Relaxed structures: R3m BaTiO3(11-20) on Fd-3m ZnGa2O4(110)

2 cells of BaTiO3(11-20) on 1 of ZnGa2O4(110), with [1-102] along [1-10]; the film is strained by +4.1% and +3.8% in the plane and −1.2% along its normal. The learned potential PET-MAD placed the film on the substrate, for up to three pairs of terminations. DFT then relaxed up to 6 Å on each side of the interface, with the rest of the substrate held and the rest of the film rigid, and the same atoms of each slab alone.

The interface (14 Ba, 28 Ga, 98 O, 14 Ti and 14 Zn atoms), relaxed in r2SCAN+rVV10:
168
Lattice="5.8848 0 0 0 8.3223 0 0 0 53.76" pbc="T T F"
O 2.953 4.869 6.81
O 2.944 1.288 7.191
Ga 2.947 3.179 7.234
Zn 2.944 6.181 8.204
O 1.428 7.407 8.514
O 4.459 7.407 8.515
Ga 1.605 0.915 8.592
Ga 4.281 0.913 8.595
O 1.551 2.928 8.56
O 4.336 2.924 8.565
Zn 0 3.943 8.817
O 0.002 0.962 9.699
Ga 0.002 7.223 9.772
O 2.943 1.165 9.964
Ga 2.942 3.124 10.046
O 2.942 5.07 10.075
O 0.001 5.299 10.088
Zn 0 2.032 11.41
O 1.576 3.222 11.446
O 4.307 3.221 11.447
Ga 1.485 5.237 11.428
Ga 4.399 5.237 11.427
O 1.31 7.183 11.412
O 4.574 7.184 11.413
Zn 2.942 8.228 11.486
O 2.942 5.106 12.757
O 0 5.296 12.757
Ga 2.942 3.121 12.891
Ga 0 7.282 12.891
O 0 0.945 13.025
O 2.942 1.135 13.025
Ga 1.471 1.04 14.362
Ga 4.414 1.04 14.362
O 1.605 3.026 14.362
O 4.279 3.026 14.362
Zn 0 4.161 14.362
Zn 2.942 6.242 14.362
O 1.337 7.377 14.362
O 4.548 7.377 14.362
O 0 0.945 15.699
O 2.942 1.135 15.699
Ga 2.942 3.121 15.833
Ga 0 7.282 15.833
O 2.942 5.106 15.968
O 0 5.296 15.968
Zn 2.942 0 17.305
Zn 0 2.081 17.305
O 1.605 3.216 17.305
O 4.279 3.216 17.305
Ga 1.471 5.202 17.305
Ga 4.414 5.202 17.305
O 1.337 7.187 17.305
O 4.548 7.187 17.305
O 2.942 5.106 18.641
O 0 5.296 18.641
Ga 2.942 3.121 18.776
Ga 0 7.282 18.776
O 0 0.945 18.91
O 2.942 1.135 18.91
Ga 1.471 1.04 20.247
Ga 4.414 1.04 20.247
O 1.605 3.026 20.247
O 4.279 3.026 20.247
Zn 0 4.161 20.247
Zn 2.942 6.242 20.247
O 1.337 7.377 20.247
O 4.548 7.377 20.247
O 0 0.945 21.584
O 2.942 1.135 21.584
Ga 2.942 3.121 21.718
Ga 0 7.282 21.718
O 2.942 5.106 21.852
O 0 5.296 21.852
Zn 5.875 2.067 23.194
O 1.591 3.214 23.174
O 4.286 3.22 23.158
Ga 1.466 5.217 23.177
Ga 4.411 5.217 23.175
O 1.321 7.186 23.208
O 4.558 7.181 23.168
Zn 2.946 8.283 23.176
O 2.932 5.072 24.505
O 0 5.291 24.523
Ga 2.938 3.107 24.58
O 2.943 1.167 24.761
Ga 5.86 7.25 24.758
O 0.002 0.981 24.853
Ga 1.514 1.003 26.031
O 4.296 2.994 26.021
O 4.429 7.408 25.983
Ga 4.404 0.948 26.128
Zn 5.857 4.245 26.136
Zn 2.918 6.268 26.082
O 1.343 7.444 26.125
O 1.537 3.015 26.156
Ga 3.058 3.262 27.361
O 2.707 1.217 27.553
O 2.628 5.09 27.66
O 5.321 1.038 27.819
O 5.372 5.04 27.859
Ba 0.961 7.136 28.787
Ti 3.955 0.787 29.136
O 3.727 3.17 29.114
Ti 4.038 5.245 29.077
O 3.858 7.25 29.137
Ba 0.707 2.998 29.208
O 2.242 0.943 30.413
O 5.184 1.024 30.493
O 2.221 5.224 30.493
O 5.209 5.17 30.532
Ti 0.99 0.804 31.845
Ti 1 5.045 31.85
Ba 3.811 3.034 31.877
O 0.849 3.185 31.857
Ba 3.846 7.154 31.923
O 0.813 7.323 31.864
O 2.237 0.996 33.21
O 5.176 1.007 33.288
O 2.249 5.191 33.252
O 5.178 5.178 33.311
Ti 3.924 0.853 34.664
Ba 0.896 3.006 34.663
O 3.776 3.172 34.666
Ti 3.924 5.014 34.664
Ba 0.896 7.167 34.663
O 3.776 7.333 34.666
O 5.169 0.998 36.048
O 5.169 5.159 36.048
O 2.227 1 36.08
O 2.227 5.161 36.08
Ti 0.982 0.853 37.457
Ba 3.838 3.006 37.457
O 0.833 3.172 37.459
Ti 0.982 5.014 37.457
Ba 3.838 7.167 37.457
O 0.833 7.333 37.459
O 2.226 0.998 38.842
O 2.226 5.159 38.842
O 5.169 1 38.874
O 5.169 5.161 38.874
Ti 3.924 0.853 40.251
Ba 0.896 3.006 40.25
O 3.776 3.172 40.253
Ti 3.924 5.014 40.251
Ba 0.896 7.167 40.25
O 3.776 7.333 40.253
O 5.169 0.998 41.635
O 5.169 5.159 41.635
O 2.227 1 41.667
O 2.227 5.161 41.667
Ba 3.813 2.998 43.007
Ba 3.813 7.159 43.007
Ti 0.975 0.834 43.076
O 0.833 3.168 43.076
Ti 0.975 4.995 43.076
O 0.833 7.329 43.076
O 5.177 0.997 44.309
O 5.177 5.158 44.309
O 2.13 1.021 44.537
O 2.13 5.182 44.537
Ti 4.06 0.859 45.732
Ti 4.06 5.021 45.732
O 3.688 3.161 45.783
O 3.688 7.322 45.783
Ba 0.838 3.003 45.921
Ba 0.838 7.164 45.921
O 5.288 0.997 46.95
O 5.288 5.158 46.95

The strained slab of R3m BaTiO3(11-20) alone (14 Ba, 42 O and 14 Ti atoms), relaxed in r2SCAN+rVV10:
70
Lattice="5.8848 0 0 0 8.3223 0 0 0 33.6" pbc="T T F"
O 5.227 1.009 7.332
O 5.217 5.167 7.33
Ba 0.776 3.024 8.338
Ba 0.767 7.184 8.339
O 3.66 3.165 8.523
O 3.665 7.334 8.523
Ti 4.008 0.876 8.561
Ti 4.003 5.031 8.562
O 2.076 1.031 9.7
O 2.077 5.192 9.696
O 5.132 1.004 9.982
O 5.131 5.163 9.979
Ti 0.947 0.844 11.181
O 0.802 3.177 11.182
Ti 0.948 5.006 11.181
O 0.801 7.336 11.182
Ba 3.782 3.011 11.271
Ba 3.781 7.173 11.269
O 2.232 1.014 12.546
O 2.232 5.176 12.544
O 5.166 1.014 12.677
O 5.166 5.174 12.677
Ti 3.897 0.855 14.018
Ba 0.869 3.008 14.017
O 3.748 3.173 14.02
Ti 3.897 5.016 14.018
Ba 0.869 7.169 14.017
O 3.748 7.335 14.02
O 2.2 1.002 15.434
O 5.141 1 15.402
O 2.2 5.163 15.434
O 5.141 5.161 15.402
Ti 0.955 0.855 16.811
Ba 3.811 3.008 16.811
O 0.806 3.173 16.813
Ti 0.955 5.016 16.811
Ba 3.811 7.169 16.811
O 0.806 7.335 16.813
O 2.199 1 18.195
O 5.142 1.002 18.228
O 2.199 5.161 18.195
O 5.142 5.163 18.228
Ti 3.897 0.855 19.605
Ba 0.869 3.008 19.604
O 3.748 3.173 19.607
Ti 3.897 5.016 19.605
Ba 0.869 7.169 19.604
O 3.748 7.335 19.607
O 2.2 1.002 21.021
O 5.141 1 20.989
O 2.2 5.163 21.021
O 5.141 5.161 20.989
Ti 0.948 0.836 22.43
Ba 3.786 3 22.361
O 0.805 3.17 22.43
Ti 0.948 4.997 22.43
Ba 3.786 7.161 22.361
O 0.805 7.331 22.43
O 5.15 0.999 23.662
O 5.15 5.16 23.662
O 2.103 1.022 23.891
O 2.103 5.184 23.891
Ti 4.033 0.861 25.086
O 3.661 3.163 25.137
Ti 4.033 5.022 25.086
O 3.661 7.324 25.137
Ba 0.81 3.005 25.275
Ba 0.81 7.166 25.275
O 5.261 0.999 26.304
O 5.261 5.16 26.304
